Relaxed structures: K0.5Na0.5Ta0.5Nb0.5O3/BiScO3 on K0.5Na0.5Ta0.5Nb0.5O3(001)

Each layer is strained to the substrate's lattice, and an alloy is one ordered cell. In a superlattice, the layers' middles were held while the interfaces relaxed.

Bulk BiScO3, strained in its (001) plane, started from a⁻a⁻c⁺ tilts (BiScO3), relaxed in r2SCAN:
{"group": "Pnma", "cell": {"a": 5.569, "b": 8.216, "c": 5.569}, "sites": [["Bi", "4c", 0.0367, 0.75, 0.49], ["O", "4c", 0.0278, 0.25, 0.1108], ["O", "8d", 0.1909, 0.0558, 0.6876], ["Sc", "4a", 0, 0, 0]]}

Bulk BiScO3, strained in its (001) plane, started from a⁻a⁻c⁻ tilts (BiScO3), relaxed in r2SCAN:
{"group": "Imma", "cell": {"a": 5.569, "b": 8.282, "c": 5.569}, "sites": [["Bi", "4e", 0, 0.25, 0.5293], ["O", "4e", 0, 0.25, 0.1107], ["O", "8g", 0.25, 0.0699, 0.75], ["Sc", "4a", 0, 0, 0]]}

A superlattice of the two layers (11 Bi, 7 K, 6 Na, 7 Nb, 72 O, 11 Sc and 6 Ta atoms), relaxed in r2SCAN:
120
Lattice="5.569 0 0 0 5.569 0 -0.0002 0.0002 48.4526" pbc="T T T"
Sc 5.559 5.549 0.018
O 3.84 1.233 0.454
O 4.342 3.934 0.501
O 0.545 0.198 2.09
Bi 5.467 2.56 2.075
O 2.212 2.928 2.082
Bi 2.749 5.304 2.052
O 3.88 1.11 3.649
O 4.53 3.847 3.689
Sc 5.544 0.009 4.126
Sc 2.797 2.774 4.124
O 1.768 4.535 4.522
O 1.052 1.728 4.581
Bi 2.722 0.204 6.159
O 3.402 2.631 6.179
Bi 0.049 2.986 6.16
O 4.948 5.421 6.176
O 1.045 1.722 7.758
O 1.74 4.506 7.758
Sc 0 0 8.216
Sc 2.784 2.784 8.216
O 3.829 1.063 8.675
O 4.524 3.847 8.675
O 0.617 0.155 10.27
Bi 5.513 2.58 10.27
O 2.167 2.939 10.27
Bi 2.84 5.365 10.27
O 3.829 1.063 11.866
O 4.524 3.847 11.866
Sc 0 0 12.325
Sc 2.784 2.784 12.325
O 1.045 1.722 12.783
O 1.74 4.506 12.783
Bi 2.729 0.204 14.379
O 3.402 2.63 14.379
Bi 0.056 2.989 14.379
O 4.952 5.414 14.379
O 1.018 1.738 15.993
O 1.733 4.515 15.982
Sc 2.8 2.796 16.425
Sc 5.547 5.559 16.405
O 3.796 1.041 16.867
O 4.505 3.863 16.898
Bi 2.823 5.391 18.43
O 0.588 0.226 18.453
Bi 0.024 2.528 18.539
O 2.201 2.879 18.453
O 3.814 1.041 20.009
O 4.5 3.792 20.387
Sc 5.558 0.03 20.53
Sc 2.738 2.735 20.539
O 0.958 1.745 20.774
O 1.501 4.313 20.882
Bi 0.063 3.158 22.276
K 2.76 0.109 22.593
O 3.101 2.761 22.65
O 5.34 5.444 22.66
O 1.356 1.444 24.476
O 1.449 4.205 24.47
Ta 0.012 0.111 24.631
Nb 2.845 2.872 24.592
O 4.133 1.327 24.747
O 4.286 4.086 24.802
K 2.797 0.024 26.611
O 2.617 2.76 26.6
Na 0.066 2.939 26.624
O 0.136 5.558 26.596
O 4.155 1.356 28.53
O 4.223 4.119 28.474
Nb 0.017 0.063 28.586
Ta 2.795 2.842 28.561
O 1.388 4.163 28.637
O 1.366 1.407 28.681
K 2.785 0.017 30.561
O 2.873 2.814 30.56
Na 0.003 2.862 30.564
O 5.504 5.498 30.563
Ta 0 0 32.54
O 4.136 1.351 32.543
O 1.326 1.458 32.465
Nb 2.784 2.785 32.54
O 1.433 4.218 32.538
O 4.243 4.111 32.615
O 0.044 0.061 34.527
O 2.719 2.744 34.532
Na 0.011 2.774 34.53
K 2.79 5.564 34.529
O 4.243 4.11 36.443
Nb 0 0 36.518
O 4.135 1.35 36.516
Ta 2.784 2.785 36.518
O 1.434 4.219 36.521
O 1.325 1.46 36.593
K 2.779 0.005 38.508
O 2.849 2.825 38.505
Na 5.558 2.795 38.507
O 5.525 5.508 38.51
O 1.35 1.443 40.396
Ta 5.551 0.009 40.523
O 4.15 1.363 40.514
Nb 2.759 2.792 40.458
O 1.44 4.206 40.477
O 4.245 4.102 40.592
Na 0.011 2.826 42.442
O 0.099 0.052 42.47
O 2.658 2.722 42.491
K 2.793 5.568 42.474
O 4.298 4.046 44.3
O 4.123 1.31 44.43
Ta 2.807 2.829 44.404
Nb 0.002 0.046 44.537
O 1.484 4.21 44.539
O 1.339 1.462 44.638
Na 5.539 2.875 46.296
K 2.776 0.061 46.434
O 5.419 5.405 46.416
O 3.069 2.825 46.501
O 1.083 1.783 48.218
Nb 2.679 2.779 48.37
O 1.741 4.475 48.442
